Computed properties of RbVN2 (Fd-3m)

The starting structure is a guess, made by putting other elements into another crystal's structure, and relaxing or resizing it with learned potentials.

Our DFT code relaxed the cell in HSE06, with our DFT code's soft PAW datasets, plane waves to 420 eV, Gaussian smearing of 0.02 eV. A copy was also relaxed with r2SCAN (our DFT code), the machine-learned potential PET-MAD-S 1.6 and r2SCAN+D3(BJ) (our DFT code).

Computing times, on virtual CPUs of a shared AMD EPYC server
Method | k-points | One run
HSE06 (our DFT code) | 5×5×5 | 31 s on 2 CPUs
HSE06 (VASP) | 2×2×2 | not given
r2SCAN (our DFT code) | 5×5×5 | 15 s on 1 CPU
r2SCAN+D3(BJ) (our DFT code) | 5×5×5 | 8.8 s on 1 CPU
DSH (VASP) | 3×3×3 | not given
PET-MAD-S 1.6 | n/a | under 1 s on 1 CPU
One run is the wall time to compute the 8-atom cell from scratch, at fixed geometry with those k-points, plus any analysis of its bands, orbitals and charges, which differs between methods. One run of DSH (VASP) leaves out the run for its permittivity. Semilocal runs correct the energies, forces and stresses of HSE06 (VASP) for a coarse k-mesh, and a single run's time leaves them out.

The crystal is cubic, Fd-3m (No. 227, origin choice 1), with a = 8.204 Å. Its sites are N 16d (0.125, 0.125, 0.625); V 8b (0, 0, 1/2); Rb 8a (0, 0, 0).

Property | Method and value
Formation energy (eV/atom) | HSE06 gives −0.795, r2SCAN gives −0.943, PET-MAD-S 1.6 gives −0.980, r2SCAN+D3(BJ) gives −0.957
Bulk modulus (GPa) | PET-MAD-S 1.6 gives 114
Shear modulus (GPa) | PET-MAD-S 1.6 gives 41

At 0 K, PBEsol in our DFT code finds it unstable, with imaginary vibration at the zone centre (down to 108i cm⁻¹).